Relaxed point defects in Sr2Si5N8 (Cc)

Each is one defect in a periodic cell, named by the atoms that it adds and removes. Nearby atoms may have rearranged, and its site needn't be the most stable one. Unless it was free, the lattice is the bulk crystal's, which may come from another functional.

One N vacancy (N47Si30Sr12, charge +3), loosely relaxed in r2SCAN:
89
Lattice="-3.7224 0 9.0213 -7.2899 -8.5483 0.0351 7.2899 -8.5483 -0.0351" pbc="T T T"
Si 3.513 -11.369 0.545
Si -3.805 -8.531 0.629
Si 3.535 -5.717 0.573
Si -2.642 -11.421 1.12
Si 4.687 -8.58 1.103
Si -2.646 -5.718 1.184
N -3.667 -12.784 1.511
N 3.687 -9.94 1.525
N -3.543 -9.965 1.587
N -3.613 -7.096 1.598
N 3.804 -7.116 1.559
N -3.525 -4.261 1.593
Sr 0.937 -12.808 1.908
N -1.169 -11.408 1.923
Sr -6.354 -9.957 1.905
N 6.14 -8.575 1.93
N -1.139 -5.751 1.919
Sr 1.039 -7.08 2.189
N 0.895 -9.581 2.39
N 0.895 -3.895 2.41
N -6.383 -6.735 2.471
Si 2.532 -9.798 2.823
Si -4.765 -12.63 2.873
Si -4.769 -6.949 2.903
Si -0.468 -16.066 3.146
Si -0.474 -10.377 3.135
Si -0.468 -4.681 3.129
Si -3.375 -9.789 3.328
Si 3.938 -6.923 3.29
Si -3.38 -4.072 3.326
N 2.851 -5.6 3.749
N 2.855 -11.297 3.759
N -4.444 -8.459 3.819
N 3.1 -8.431 3.842
N -1.779 -15.168 3.851
N -4.17 -11.296 3.901
N -1.789 -9.506 3.856
N -4.148 -5.603 3.935
N -1.79 -3.826 3.859
Sr -1.913 -7.099 4.332
Sr -1.914 -12.735 4.401
N 0.149 -11.422 4.351
N -7.186 -8.541 4.438
N 0.15 -5.722 4.366
Sr -1.926 -1.37 4.353
Si 1.666 -11.416 5.037
Si -5.659 -8.626 5.054
Si 1.681 -5.709 5.056
Si -4.482 -11.373 5.644
Si 2.8 -8.543 5.585
Si -4.505 -5.673 5.643
N 1.885 -9.987 6.049
N 1.877 -7.134 6.041
N -5.403 -12.821 6.086
N -5.468 -10 6.086
N -5.409 -7.153 6.081
N -5.453 -4.304 6.089
Sr -0.86 -4.185 6.24
Sr -8.416 -7.103 6.306
Sr -0.887 -10.046 6.357
N 4.26 -8.586 6.389
N -3.034 -11.357 6.481
N -3.086 -5.815 6.567
N -0.853 -7.532 6.822
N -0.966 -13.185 6.916
N -8.23 -10.35 6.956
Si -6.614 -10.185 7.379
Si 0.774 -7.311 7.354
Si -6.647 -4.375 7.366
Si -2.01 -6.6 7.531
Si -2.325 -1.035 7.64
Si -2.346 -12.419 7.663
Si -5.737 -7.217 7.705
Si -5.241 -13.01 7.828
Si 2.074 -10.165 7.79
N 0.922 -5.768 8.243
N 0.982 -11.473 8.277
N -3.662 -13.31 8.362
N -6.011 -11.485 8.41
N -6.275 -8.648 8.364
N 1.296 -8.642 8.382
N -6.095 -5.756 8.43
N -3.633 -1.919 8.362
N -1.741 -11.393 8.906
N -8.994 -8.519 8.883
Sr -3.738 -15.724 8.969
Sr -3.764 -10.053 8.974
N -1.799 -5.901 9.005
Sr -3.757 -4.323 8.957

One N vacancy (N47Si30Sr12, charge -3), loosely relaxed in r2SCAN:
89
Lattice="-3.7224 0 9.0213 -7.2899 -8.5483 0.0351 7.2899 -8.5483 -0.0351" pbc="T T T"
Si 3.492 -11.357 0.539
Si 3.516 -5.671 0.52
Si -3.789 -8.538 0.559
Si -2.593 -11.404 1.122
Si 4.655 -8.551 1.086
Si -2.635 -5.712 1.086
N -3.606 -12.774 1.546
N 3.691 -9.936 1.538
N -3.635 -7.082 1.543
N -3.515 -9.957 1.579
N 3.785 -7.091 1.556
N -3.548 -4.245 1.587
Sr 0.967 -7.082 1.844
Sr 0.93 -12.742 1.853
Sr -6.365 -9.953 1.943
N 6.124 -8.538 1.894
N -1.164 -5.657 1.893
N -1.153 -11.411 1.973
N 0.915 -3.876 2.428
N 0.923 -9.559 2.471
N -6.401 -6.708 2.459
Si -4.74 -12.628 2.864
Si 2.552 -9.779 2.857
Si -4.768 -6.933 2.875
Si -0.478 -16.064 3.148
Si -0.466 -4.685 3.128
Si -0.465 -10.345 3.153
Si -3.37 -9.759 3.32
Si 3.947 -6.908 3.285
Si -3.382 -4.093 3.33
N 2.855 -11.296 3.775
N -1.785 -9.46 3.835
N -4.476 -8.458 3.778
N 2.882 -5.582 3.753
N -1.768 -15.158 3.866
N -4.154 -11.283 3.895
N 3.184 -8.442 3.872
N -4.177 -5.594 3.917
N -1.794 -3.842 3.883
N 0.174 -5.751 4.315
N 0.124 -11.378 4.4
N -7.177 -8.602 4.369
Sr -1.903 -12.731 4.454
Sr -1.952 -7.072 4.492
Sr -1.88 -1.438 4.498
Si 1.684 -5.718 5.026
Si 1.65 -11.401 5.062
Si -5.659 -8.568 5.092
Si -4.518 -11.364 5.634
Si 2.865 -8.524 5.609
Si -4.539 -5.717 5.677
N -5.582 -10.056 6.022
N -5.562 -7.094 6.028
N 1.972 -7.105 6.049
N -5.389 -12.844 6.084
N 1.918 -9.957 6.051
N -5.472 -4.278 6.088
N 4.32 -8.581 6.433
N -3.058 -11.367 6.453
Sr -1.033 -9.819 6.474
Sr -8.152 -7.14 6.509
Sr -0.979 -4.546 6.491
N -3.133 -5.84 6.588
N -0.751 -7.291 6.71
N -0.998 -13.174 6.9
N -8.317 -10.51 7.022
Si 0.779 -7.247 7.318
Si -6.679 -10.206 7.378
Si -6.658 -4.427 7.379
Si -2.354 -12.388 7.651
Si -2.287 -7.145 7.698
Si -2.353 -1.091 7.69
Si -5.21 -13.002 7.833
Si 2.03 -10.163 7.794
Si -5.122 -7.383 7.84
N -6.44 -8.68 8.228
N 0.933 -11.453 8.257
N 1.06 -5.785 8.318
N -3.628 -13.327 8.351
N -5.998 -11.503 8.41
N 1.27 -8.627 8.367
N -6.129 -5.765 8.377
N -3.696 -1.938 8.386
Sr -3.712 -9.719 8.78
N -1.706 -5.749 8.837
Sr -3.758 -4.45 8.815
Sr -3.764 -15.732 8.939
N -1.765 -11.379 8.907
N -9.071 -8.592 8.968

One N vacancy (N47Si30Sr12, charge +1), relaxed in r2SCAN:
89
Lattice="-3.7224 0 9.0213 -7.2899 -8.5483 0.0351 7.2899 -8.5483 -0.0351" pbc="T T T"
Si 3.514 -11.372 0.533
Si 3.47 -5.705 0.541
Si -3.754 -8.515 0.566
Si -2.642 -11.422 1.111
Si 4.669 -8.571 1.094
Si -2.609 -5.722 1.132
N -3.675 -12.782 1.512
N 3.676 -9.938 1.518
N -3.531 -9.957 1.566
N -3.599 -7.087 1.56
N 3.785 -7.105 1.551
N -3.509 -4.259 1.57
Sr 0.933 -12.801 1.893
N -1.173 -11.412 1.924
Sr -6.325 -9.915 1.92
N 6.13 -8.565 1.911
N -1.142 -5.726 1.949
Sr 0.999 -7.068 2.118
N 0.893 -9.577 2.395
N -6.381 -6.74 2.445
N 0.89 -3.862 2.449
Si 2.529 -9.793 2.825
Si -4.765 -12.628 2.878
Si -4.754 -6.945 2.866
Si -0.464 -16.068 3.142
Si -0.48 -10.372 3.128
Si -0.479 -4.663 3.156
Si -3.365 -9.776 3.306
Si 3.938 -6.924 3.288
Si -3.378 -4.076 3.31
N 2.839 -11.303 3.742
N -1.783 -9.484 3.843
N -4.437 -8.456 3.784
N 2.84 -5.608 3.752
N -1.775 -15.185 3.862
N -4.144 -11.297 3.894
N 3.107 -8.434 3.851
N -4.161 -5.596 3.897
N -1.8 -3.803 3.872
Sr -1.902 -12.773 4.439
N 0.132 -11.409 4.354
N -7.153 -8.564 4.404
Sr -1.934 -7.075 4.399
N 0.129 -5.717 4.38
Sr -1.913 -1.359 4.399
Si 1.655 -11.421 5.032
Si -5.627 -8.585 5.064
Si 1.659 -5.717 5.057
Si -4.477 -11.376 5.637
Si 2.796 -8.528 5.597
Si -4.513 -5.671 5.623
N 1.899 -9.991 6.043
N 1.796 -7.161 6.035
N -5.393 -12.831 6.081
N -5.455 -10 6.07
N -5.377 -7.146 6.069
N -5.486 -4.305 6.058
Sr -0.899 -10.04 6.381
N 4.266 -8.533 6.402
Sr -8.194 -7.164 6.435
Sr -0.919 -4.284 6.365
N -3.023 -11.388 6.47
N -3.072 -5.691 6.507
N -0.997 -7.542 6.916
N -0.959 -13.22 6.958
N -8.236 -10.353 6.956
Si 0.652 -7.315 7.348
Si -6.604 -10.154 7.378
Si -6.614 -4.446 7.387
Si -2.343 -6.739 7.635
Si -2.325 -1.018 7.641
Si -2.347 -12.438 7.672
Si -5.255 -13.019 7.824
Si 2.058 -10.163 7.786
Si -5.2 -7.295 7.807
N 0.891 -5.77 8.229
N 0.981 -11.482 8.265
N -6.257 -8.642 8.314
N -3.676 -13.322 8.366
N -6.019 -11.496 8.399
N 1.256 -8.646 8.369
N -5.985 -5.79 8.409
N -3.645 -1.886 8.365
Sr -3.766 -15.741 8.924
N -1.748 -11.394 8.904
Sr -3.768 -10.014 8.939
N -8.99 -8.513 8.886
N -1.841 -5.847 8.99
Sr -3.766 -4.289 8.982

One N vacancy (N47Si30Sr12, charge -1), loosely relaxed in r2SCAN:
89
Lattice="-3.7224 0 9.0213 -7.2899 -8.5483 0.0351 7.2899 -8.5483 -0.0351" pbc="T T T"
Si 3.487 -11.35 0.539
Si 3.511 -5.704 0.516
Si -3.814 -8.538 0.577
Si -2.616 -11.413 1.118
Si 4.672 -8.559 1.097
Si -2.673 -5.695 1.123
N -3.651 -12.777 1.5
N 3.674 -9.925 1.524
N -3.531 -9.959 1.585
N -3.647 -7.088 1.564
N 3.797 -7.1 1.554
N -3.561 -4.235 1.598
Sr 0.925 -12.763 1.868
Sr -6.368 -9.959 1.927
N 6.129 -8.56 1.927
Sr 0.947 -7.078 1.892
N -1.187 -5.69 1.912
N -1.165 -11.404 1.956
N 0.903 -9.559 2.436
N 0.898 -3.888 2.384
N -6.401 -6.719 2.473
Si -4.759 -12.631 2.845
Si 2.541 -9.775 2.848
Si -4.774 -6.939 2.897
Si -0.469 -4.677 3.118
Si -0.477 -16.063 3.167
Si -0.476 -10.354 3.151
Si -3.385 -9.77 3.323
Si 3.948 -6.911 3.283
Si -3.387 -4.082 3.339
N 2.877 -5.581 3.729
N 2.853 -11.289 3.776
N -4.462 -8.453 3.814
N -1.772 -15.152 3.867
N -4.178 -11.291 3.89
N -1.8 -9.478 3.855
N 3.161 -8.436 3.86
N -4.176 -5.598 3.93
N -1.792 -3.836 3.878
N 0.191 -5.742 4.297
N 0.133 -11.388 4.385
N -7.176 -8.554 4.432
Sr -1.904 -7.05 4.377
Sr -1.916 -12.729 4.451
Sr -1.881 -1.412 4.461
Si 1.699 -5.714 5.019
Si 1.657 -11.41 5.059
Si -5.653 -8.569 5.116
Si -4.512 -11.366 5.635
Si 2.86 -8.528 5.599
Si -4.502 -5.728 5.688
N 1.988 -7.098 6.043
N -5.393 -12.835 6.079
N -5.524 -10.023 6.066
N 1.908 -9.962 6.052
N -5.436 -7.156 6.137
N -5.462 -4.3 6.095
N 4.318 -8.597 6.415
Sr -0.927 -4.489 6.425
N -3.058 -11.334 6.468
Sr -0.945 -9.875 6.451
Sr -8.19 -7.139 6.491
N -3.061 -5.847 6.535
N -0.72 -7.326 6.668
N -1 -13.157 6.887
N -8.297 -10.499 7.01
Si 0.802 -7.251 7.306
Si -6.669 -10.193 7.384
Si -6.669 -4.409 7.374
Si -2.208 -7.051 7.599
Si -2.357 -12.384 7.65
Si -2.347 -1.093 7.673
Si -5.212 -13 7.829
Si 2.042 -10.162 7.794
Si -5.271 -7.28 7.953
N -3.632 -13.321 8.347
N 0.93 -11.449 8.255
N -6.437 -8.664 8.257
N 1.028 -5.773 8.293
N -5.987 -11.488 8.41
N 1.286 -8.622 8.373
N -6.177 -5.742 8.408
N -3.682 -1.954 8.374
Sr -3.764 -9.848 8.847
Sr -3.755 -4.44 8.828
N -1.77 -11.366 8.904
N -1.737 -5.866 8.864
Sr -3.757 -15.719 8.952
N -9.073 -8.589 8.953

One N vacancy (N47Si30Sr12, charge +2, atomic moments summing to 0.4 μB), loosely relaxed in r2SCAN:
89
Lattice="-3.7224 0 9.0213 -7.2899 -8.5483 0.0351 7.2899 -8.5483 -0.0351" pbc="T T T"
Si 3.511 -11.369 0.537
Si -3.789 -8.525 0.595
Si 3.516 -5.709 0.563
Si -2.642 -11.42 1.116
Si 4.678 -8.576 1.101
Si -2.634 -5.72 1.153
N -3.667 -12.783 1.516
N 3.679 -9.938 1.521
N -3.54 -9.961 1.577
N -3.612 -7.093 1.577
N 3.795 -7.11 1.558
N -3.52 -4.259 1.58
Sr 0.934 -12.8 1.898
N -1.17 -11.407 1.921
Sr -6.344 -9.94 1.915
N 6.133 -8.57 1.925
N -1.145 -5.739 1.931
Sr 1.02 -7.071 2.157
N 0.893 -9.575 2.395
N 0.892 -3.885 2.425
N -6.386 -6.736 2.461
Si 2.529 -9.794 2.826
Si -4.765 -12.63 2.877
Si -4.764 -6.948 2.884
Si -0.468 -16.067 3.15
Si -0.478 -10.374 3.13
Si -0.475 -4.674 3.14
Si -3.373 -9.784 3.317
Si 3.941 -6.923 3.295
Si -3.381 -4.073 3.316
N 2.848 -11.298 3.752
N -4.441 -8.457 3.802
N 3.104 -8.432 3.847
N 2.847 -5.603 3.752
N -1.776 -15.179 3.867
N -4.162 -11.296 3.898
N -1.788 -9.497 3.85
N -4.155 -5.599 3.914
N -1.795 -3.816 3.864
Sr -1.922 -7.088 4.345
Sr -1.91 -12.756 4.425
N 0.14 -11.416 4.351
N -7.168 -8.555 4.422
N 0.141 -5.722 4.37
Sr -1.921 -1.36 4.381
Si 1.66 -11.419 5.034
Si -5.643 -8.604 5.063
Si 1.671 -5.713 5.056
Si -4.482 -11.373 5.642
Si 2.803 -8.536 5.592
Si -4.515 -5.675 5.628
N 1.891 -9.987 6.046
N 1.843 -7.146 6.038
N -5.401 -12.826 6.084
N -5.466 -10.001 6.08
N -5.393 -7.149 6.075
N -5.469 -4.304 6.074
Sr -0.883 -4.232 6.295
Sr -0.893 -10.046 6.365
N 4.267 -8.559 6.397
Sr -8.279 -7.144 6.392
N -3.032 -11.368 6.477
N -3.073 -5.741 6.525
N -0.966 -13.199 6.933
N -0.909 -7.529 6.854
N -8.242 -10.361 6.958
Si -6.618 -10.172 7.378
Si 0.728 -7.312 7.353
Si -6.635 -4.416 7.376
Si -2.137 -6.646 7.566
Si -2.332 -1.032 7.642
Si -2.348 -12.426 7.667
Si -5.246 -13.013 7.827
Si 2.063 -10.166 7.787
Si -5.434 -7.266 7.78
N 0.915 -5.771 8.241
N 0.979 -11.479 8.269
N -6.297 -8.65 8.328
N -3.668 -13.315 8.364
N -6.018 -11.491 8.404
N 1.276 -8.645 8.378
N -6.051 -5.776 8.417
N -3.645 -1.909 8.364
Sr -3.751 -15.732 8.949
N -1.747 -11.389 8.903
N -9.006 -8.525 8.892
Sr -3.771 -10.03 8.954
N -1.806 -5.86 8.992
Sr -3.767 -4.308 8.965

One N vacancy (N47Si30Sr12, charge -2, atomic moments summing to 0.3 μB), loosely relaxed in r2SCAN:
89
Lattice="-3.7224 0 9.0213 -7.2899 -8.5483 0.0351 7.2899 -8.5483 -0.0351" pbc="T T T"
Si 3.489 -11.354 0.539
Si 3.512 -5.685 0.516
Si -3.806 -8.537 0.566
Si -2.603 -11.407 1.119
Si 4.661 -8.554 1.091
Si -2.653 -5.704 1.106
N -3.63 -12.772 1.52
N 3.681 -9.931 1.531
N -3.521 -9.956 1.581
N -3.643 -7.085 1.552
N 3.79 -7.094 1.553
N -3.554 -4.242 1.592
Sr 0.927 -12.75 1.857
Sr -6.367 -9.957 1.935
N 6.124 -8.551 1.911
Sr 0.965 -7.084 1.859
N -1.175 -5.681 1.907
N -1.161 -11.411 1.969
N 0.906 -3.882 2.405
N 0.912 -9.564 2.46
N -6.401 -6.715 2.468
Si -4.749 -12.629 2.854
Si 2.546 -9.778 2.854
Si -4.77 -6.936 2.887
Si -0.466 -4.684 3.124
Si -0.479 -16.066 3.157
Si -0.47 -10.355 3.156
Si -3.376 -9.764 3.32
Si 3.946 -6.908 3.282
Si -3.386 -4.088 3.334
N 2.879 -5.579 3.742
N 2.855 -11.292 3.779
N -1.792 -9.47 3.846
N -4.469 -8.455 3.797
N -1.771 -15.158 3.866
N -4.167 -11.284 3.891
N 3.171 -8.437 3.865
N -4.176 -5.596 3.924
N -1.794 -3.844 3.881
N 0.182 -5.748 4.307
N 0.128 -11.388 4.397
N -7.178 -8.583 4.398
Sr -1.928 -7.063 4.442
Sr -1.913 -12.73 4.451
Sr -1.88 -1.428 4.477
Si 1.691 -5.714 5.023
Si 1.653 -11.407 5.064
Si -5.658 -8.569 5.102
Si -4.515 -11.365 5.634
Si 2.861 -8.526 5.604
Si -4.519 -5.724 5.683
N -5.549 -10.036 6.045
N 1.981 -7.1 6.047
N -5.393 -12.837 6.081
N 1.91 -9.958 6.051
N -5.507 -7.122 6.08
N -5.464 -4.29 6.095
N 4.319 -8.592 6.42
N -3.056 -11.353 6.456
Sr -0.994 -9.841 6.466
Sr -8.171 -7.141 6.497
Sr -0.951 -4.518 6.463
N -3.097 -5.848 6.565
N -0.735 -7.305 6.693
N -0.998 -13.167 6.896
N -8.306 -10.505 7.015
Si 0.792 -7.247 7.314
Si -6.672 -10.2 7.381
Si -6.662 -4.421 7.378
Si -2.355 -12.384 7.65
Si -2.247 -7.103 7.656
Si -2.35 -1.094 7.68
Si -5.209 -12.999 7.83
Si 2.035 -10.163 7.793
Si -5.205 -7.329 7.896
N -6.443 -8.669 8.241
N -3.629 -13.325 8.347
N 0.931 -11.452 8.256
N 1.045 -5.776 8.307
N -5.987 -11.492 8.411
N 1.278 -8.625 8.37
N -6.146 -5.758 8.393
N -3.689 -1.948 8.378
Sr -3.72 -9.753 8.795
N -1.721 -5.801 8.842
Sr -3.757 -4.445 8.824
Sr -3.762 -15.725 8.946
N -1.767 -11.372 8.905
N -9.077 -8.592 8.961

One Sr vacancy (N48Si30Sr11, charge -1, atomic moments summing to 0.7 μB), loosely relaxed in r2SCAN:
89
Lattice="-3.7224 0 9.0213 -7.2899 -8.5483 0.0351 7.2899 -8.5483 -0.0351" pbc="T T T"
Si 3.528 -11.366 0.538
Si 3.506 -5.675 0.523
Si -3.777 -8.538 0.572
Si 4.673 -8.564 1.048
Si -2.626 -11.419 1.13
Si -2.626 -5.718 1.124
N 3.706 -9.936 1.536
N 3.724 -7.131 1.508
N -3.608 -12.8 1.554
N -3.517 -9.968 1.596
N -3.6 -7.098 1.555
N -3.52 -4.255 1.576
N 6.182 -8.518 1.778
Sr 0.941 -12.769 1.907
N -1.151 -11.389 1.916
Sr -6.354 -9.977 1.891
Sr 0.927 -7.085 1.879
N -1.171 -5.7 1.966
N -6.359 -6.698 2.432
N 0.926 -3.904 2.43
N 0.9 -9.572 2.459
Si 2.541 -9.795 2.843
Si -4.728 -12.648 2.886
Si -4.736 -6.941 2.869
Si -0.449 -16.057 3.056
Si -0.488 -10.385 3.151
Si 3.902 -6.952 3.249
Si -0.47 -4.651 3.154
Si -3.362 -9.784 3.327
Si -3.357 -4.059 3.317
N -1.785 -15.226 3.728
N 2.831 -11.314 3.752
N -4.438 -8.456 3.793
N 2.853 -5.624 3.759
N -1.774 -3.735 3.849
N -4.132 -11.312 3.918
N -1.782 -9.479 3.865
N 3.135 -8.453 3.866
N -4.145 -5.591 3.895
N -7.12 -8.603 4.259
N 0.108 -11.453 4.358
Sr -1.915 -7.068 4.429
N 0.124 -5.692 4.388
Sr -1.892 -1.267 4.54
Sr -1.849 -12.948 4.636
Si 1.635 -11.447 5.035
Si 1.657 -5.726 5.044
Si -5.657 -8.555 5.074
Si -4.491 -11.366 5.648
Si 2.788 -8.533 5.605
Si -4.501 -5.683 5.632
N -5.521 -10.01 6.043
N 1.871 -10.002 6.024
N 1.791 -7.164 6.021
N -5.371 -12.845 6.087
N -5.366 -7.155 6.066
N -5.507 -4.327 6.064
Sr -0.913 -10.032 6.405
Sr -0.921 -4.309 6.41
N -3.057 -11.338 6.518
N 4.217 -8.541 6.46
N -3.035 -5.669 6.454
N -0.985 -7.519 6.935
N -0.996 -13.152 6.993
N -8.265 -10.383 6.963
Si 0.652 -7.31 7.338
Si -6.642 -10.134 7.382
Si -6.659 -4.496 7.385
Si -2.348 -12.391 7.711
Si -2.364 -6.725 7.653
Si -2.317 -1.006 7.653
Si -5.252 -13.003 7.835
Si 2.052 -10.187 7.768
Si -5.298 -7.32 7.807
N 0.981 -11.5 8.265
N -6.298 -8.67 8.33
N 1.248 -8.664 8.333
N 0.969 -5.793 8.252
N -3.65 -1.937 8.323
N -3.681 -13.249 8.414
N -6.058 -11.501 8.397
N -3.693 -7.581 8.361
N -6.015 -5.793 8.419
Sr -3.656 -15.689 8.765
N -1.746 -11.343 8.94
Sr -3.804 -10.007 8.939
N -1.744 -5.681 8.877
Sr -3.798 -4.339 8.914
N -9.048 -8.639 9.013

One Si vacancy (N48Si29Sr12, charge -4), loosely relaxed in r2SCAN:
89
Lattice="-3.7224 0 9.0213 -7.2899 -8.5483 0.0351 7.2899 -8.5483 -0.0351" pbc="T T T"
Si 3.524 -5.64 0.508
Si 3.458 -11.348 0.562
Si -3.764 -8.592 0.595
Si 4.61 -8.527 1.059
Si -2.666 -5.7 1.058
Si -2.624 -11.429 1.151
N 3.63 -9.896 1.526
N 3.709 -7.078 1.532
N -3.591 -12.805 1.582
N -3.563 -10.019 1.644
Sr 0.967 -7.167 1.627
N -3.622 -7.104 1.574
N -3.537 -4.207 1.616
N 6.094 -8.503 1.817
Sr 0.936 -12.786 1.943
Sr -6.39 -9.964 1.94
N -1.163 -5.717 1.875
N -1.164 -11.402 1.981
N -6.389 -6.747 2.448
N 0.931 -3.897 2.372
N 0.89 -9.54 2.547
Si -4.743 -12.642 2.876
Si 2.531 -9.762 2.885
Si -4.758 -6.943 2.91
Si -0.481 -16.095 3.118
Si -0.445 -4.701 3.071
Si -0.481 -10.374 3.209
Si 3.945 -6.9 3.27
Si -3.37 -4.074 3.336
Si -3.393 -9.802 3.358
N -1.759 -15.159 3.807
N 2.872 -11.27 3.802
N -4.452 -8.488 3.786
N 2.895 -5.58 3.77
N -1.757 -3.815 3.836
N -4.174 -11.32 3.937
N -1.812 -9.51 3.911
N 3.192 -8.425 3.878
N -4.164 -5.56 3.903
N -7.187 -8.75 4.234
Sr -1.916 -7.048 4.335
N 0.185 -5.723 4.294
N 0.141 -11.455 4.385
Sr -1.915 -12.764 4.53
Sr -1.919 -1.393 4.514
Si -5.712 -8.562 5.04
Si 1.685 -5.716 5.013
Si 1.654 -11.4 5.081
Si 2.875 -8.496 5.615
Si -4.557 -11.356 5.665
N -5.659 -7.041 5.724
Si -4.595 -5.76 5.676
N -5.586 -10.029 6.05
N 1.906 -9.921 6.032
N 1.967 -7.088 6.041
N -5.416 -12.85 6.094
N -5.441 -4.242 6.143
Sr -0.914 -4.399 6.352
N -3.117 -11.344 6.524
N 4.317 -8.523 6.465
N -3.106 -5.843 6.486
N -0.74 -7.219 6.638
Sr -1.143 -9.747 6.741
Sr -7.883 -7.14 6.798
N -1.032 -13.135 6.886
N -8.337 -10.478 6.991
Si 0.779 -7.22 7.296
Si -6.695 -10.177 7.432
Si -6.69 -4.368 7.401
Si -2.159 -6.817 7.585
Si -2.377 -12.399 7.683
Si -2.359 -1.065 7.696
Si -5.232 -13.023 7.84
Si 1.993 -10.122 7.773
N 0.841 -11.343 8.225
N 1.207 -8.6 8.334
N 1.062 -5.808 8.327
N -3.656 -13.332 8.37
N -6.066 -11.571 8.423
N -6.394 -8.811 8.371
N -2.685 -8.166 8.357
N -6.208 -5.592 8.428
N -3.732 -1.914 8.363
N -1.669 -5.58 8.746
Sr -3.869 -4.432 8.725
Sr -3.754 -15.737 8.929
Sr -3.959 -9.972 8.876
N -1.813 -11.417 8.968
N -9.067 -8.614 9.004

One Si vacancy (N48Si29Sr12, charge -3, atomic moments summing to 0.6 μB), loosely relaxed in r2SCAN:
89
Lattice="-3.7224 0 9.0213 -7.2899 -8.5483 0.0351 7.2899 -8.5483 -0.0351" pbc="T T T"
Si 3.526 -5.648 0.515
Si 3.468 -11.343 0.553
Si -3.747 -8.586 0.591
Si -2.635 -11.433 1.149
Si 4.624 -8.535 1.066
Si -2.67 -5.699 1.058
N 3.625 -9.891 1.518
N 3.71 -7.086 1.53
N -3.601 -12.808 1.579
N -3.565 -10.021 1.638
N -3.621 -7.101 1.58
N -3.538 -4.202 1.614
N 6.099 -8.516 1.833
Sr 0.97 -7.111 1.779
Sr 0.948 -12.798 1.944
Sr -6.38 -9.963 1.939
N -1.171 -5.721 1.892
N -1.167 -11.41 1.975
N 0.92 -3.911 2.383
N 0.879 -9.539 2.512
N -6.392 -6.747 2.453
Si -4.749 -12.643 2.878
Si 2.523 -9.763 2.872
Si -4.761 -6.946 2.909
Si -0.478 -16.1 3.127
Si -0.463 -4.693 3.089
Si -0.487 -10.371 3.195
Si -3.4 -9.805 3.35
Si 3.941 -6.91 3.273
Si -3.379 -4.068 3.334
N -1.767 -15.174 3.813
N 2.856 -11.268 3.79
N -4.453 -8.491 3.782
N 2.872 -5.594 3.76
N -4.173 -11.325 3.932
N -1.815 -9.508 3.9
N 3.164 -8.423 3.874
N -4.167 -5.557 3.902
N -1.771 -3.815 3.854
N -7.183 -8.746 4.249
Sr -1.948 -7.05 4.328
N 0.168 -5.736 4.309
N 0.132 -11.42 4.403
Sr -1.913 -12.789 4.513
Sr -1.928 -1.382 4.506
Si -5.705 -8.562 5.044
Si 1.677 -5.72 5.021
Si 1.658 -11.396 5.081
Si 2.869 -8.496 5.617
Si -4.55 -11.359 5.66
N -5.646 -7.051 5.742
Si -4.617 -5.757 5.663
N 1.901 -9.921 6.038
N 1.944 -7.096 6.045
N -5.417 -12.851 6.092
N -5.566 -10.027 6.052
N -5.444 -4.243 6.131
Sr -0.899 -4.338 6.347
N -3.104 -11.352 6.51
N 4.314 -8.52 6.459
N -3.123 -5.831 6.485
Sr -1.059 -9.859 6.56
N -0.77 -7.299 6.706
Sr -7.884 -7.141 6.787
N -1.015 -13.126 6.881
N -8.314 -10.452 6.986
Si 0.779 -7.241 7.314
Si -6.673 -10.16 7.434
Si -6.675 -4.373 7.407
Si -2.162 -6.739 7.551
Si -2.366 -12.4 7.674
Si -2.346 -1.054 7.69
Si -5.232 -13.026 7.839
Si 2.01 -10.122 7.779
N 0.861 -11.346 8.226
N 1.231 -8.601 8.346
N -2.798 -8.116 8.294
N 1.044 -5.806 8.315
N -3.654 -13.32 8.372
N -6.06 -11.572 8.422
N -6.355 -8.809 8.385
N -6.186 -5.588 8.434
N -3.712 -1.909 8.362
N -1.683 -5.604 8.771
Sr -3.877 -4.398 8.761
Sr -3.742 -15.732 8.941
N -1.801 -11.4 8.949
Sr -3.94 -10.037 8.908
N -9.047 -8.6 8.994
